Relaxed structures from a DFT study of K on Zn's site in ZnO (P63mc)

They can include metastable forms, forms that only their symmetry keeps from distorting, and reference structures, such as a clean host or a free molecule. Many lattices were held, and may come from another functional. Learned potentials proposed many of the starting structures, and made any amorphous part.

A supercell with the defect (1 K, 70 O and 69 Zn atoms, charge -1), relaxed in r2SCAN:
140
Lattice="0 11.2078 -5.2115 8.0885 -8.4059 -5.2115 -8.0885 -8.4059 -5.2115" pbc="T T T"
O -0.342 -3.53 -13.8
O -0.042 -9.434 -13.67
Zn -3.242 -1.866 -13.053
Zn -0.02 -7.557 -13.042
Zn -1.678 -4.655 -13.038
K 1.617 -4.687 -12.968
Zn -0.048 -1.812 -13.034
Zn 3.283 -1.811 -13.033
O 0.005 -13.039 -11.093
O -1.624 -10.28 -11.055
O 1.618 -10.268 -11.055
O -3.229 -7.463 -11.051
O 0.006 -7.484 -11.058
O 3.23 -7.484 -11.058
O -1.612 -4.669 -11.056
O -3.233 -1.873 -11.068
O -4.821 0.913 -11.103
O -0.006 -1.869 -11.047
O 3.241 -1.868 -11.047
O -1.618 0.94 -11.031
O 1.618 0.926 -11.046
O 4.853 0.94 -11.031
Zn -0.03 -14.919 -10.463
O 1.618 -4.675 -10.509
Zn -6.471 1.818 -10.478
Zn -1.607 -12.147 -10.401
Zn 1.618 -12.141 -10.42
Zn -0.005 -9.353 -10.424
Zn -1.599 -6.533 -10.434
Zn -3.237 -3.736 -10.444
Zn -4.851 -0.934 -10.426
Zn -1.628 -0.933 -10.426
Zn 1.617 -0.948 -10.425
Zn 4.863 -0.934 -10.424
Zn -3.251 1.873 -10.42
Zn 0.004 1.861 -10.411
Zn 3.231 1.862 -10.411
Zn 6.487 1.873 -10.42
Zn 1.619 -6.594 -10.344
Zn -0.041 -3.713 -10.343
Zn 3.275 -3.711 -10.342
O -6.471 1.447 -8.602
O -4.512 4.877 -8.589
O -3.243 -9.319 -8.464
O -1.609 -6.546 -8.457
O 4.845 -6.547 -8.458
O -3.225 -3.766 -8.469
O 6.462 -3.767 -8.469
O -6.471 -3.732 -8.471
O -4.81 -1.028 -8.459
O 1.618 4.676 -8.468
O -1.668 -12.064 -8.437
O 1.618 -12.138 -8.438
O -0.003 -9.346 -8.446
O 3.239 -9.347 -8.445
O 1.617 -6.606 -8.358
O -4.864 -6.536 -8.445
O -0.055 -3.707 -8.354
O 3.293 -3.707 -8.354
O -1.615 -0.925 -8.446
O 1.618 -0.939 -8.445
O 4.851 -0.925 -8.445
O -3.245 1.867 -8.437
O 0.006 1.852 -8.433
O 3.23 1.853 -8.433
O 6.479 1.868 -8.438
O -1.538 4.67 -8.433
O 4.772 4.671 -8.434
Zn -4.843 -10.284 -7.858
Zn 1.62 -4.674 -7.935
Zn 1.619 -10.272 -7.816
Zn -1.638 -10.23 -7.794
Zn 4.875 -10.228 -7.794
Zn -3.236 -7.463 -7.839
Zn -0.02 -7.492 -7.784
Zn 3.254 -7.491 -7.783
Zn -4.859 -4.656 -7.846
Zn -1.636 -4.697 -7.789
Zn 4.874 -4.699 -7.789
Zn -6.469 -1.865 -7.828
Zn -3.2 -1.912 -7.82
Zn 6.436 -1.913 -7.816
Zn -0.002 -1.845 -7.79
Zn 3.237 -1.846 -7.791
Zn -4.836 0.848 -7.831
Zn -1.627 0.94 -7.817
Zn 1.619 0.92 -7.81
Zn 4.862 0.94 -7.817
Zn 0.038 3.721 -7.815
Zn 3.197 3.722 -7.813
Zn -3.181 3.751 -7.827
Zn -1.613 6.541 -7.843
Zn 1.62 6.543 -7.843
O -3.215 -7.489 -5.878
O 6.451 -7.49 -5.879
O 1.617 -4.675 -5.898
O -4.859 -4.633 -5.883
O -1.621 6.532 -5.857
O 1.618 6.545 -5.863
O -0.033 9.319 -5.891
O -6.471 -7.475 -5.803
O -0.007 -7.484 -5.814
O 3.243 -7.484 -5.814
O -1.635 -4.686 -5.816
O 4.87 -4.686 -5.816
O -3.229 -1.873 -5.845
O 0.002 -1.855 -5.816
O 3.233 -1.855 -5.816
O -1.622 0.943 -5.84
O 1.617 0.933 -5.835
O -3.242 3.737 -5.845
O 0.008 3.729 -5.838
O 3.228 3.729 -5.837
Zn -4.825 -6.512 -5.253
Zn 0.008 -3.75 -5.254
Zn 3.225 -3.751 -5.255
Zn -1.63 -6.552 -5.184
Zn 4.868 -6.553 -5.185
Zn 1.617 -6.524 -5.24
Zn -3.247 -3.742 -5.19
Zn -4.847 -0.947 -5.212
Zn -1.627 -0.929 -5.219
Zn 1.618 -0.927 -5.192
Zn 4.862 -0.93 -5.219
Zn -3.252 1.872 -5.224
Zn 0 1.867 -5.208
Zn 3.236 1.866 -5.21
Zn -1.616 4.669 -5.233
Zn 1.618 4.685 -5.227
Zn -0.002 7.471 -5.215
O 0.009 -3.738 -3.27
O 3.227 -3.737 -3.271
O -1.609 -0.912 -3.252
O -3.185 -3.657 -3.226
O 1.618 -0.924 -3.22
O 0.013 1.869 -3.233
Zn -0.008 -1.879 -2.643
Zn -1.614 0.944 -2.627
Zn 1.621 0.935 -2.575
Zn 0.007 3.75 -2.632
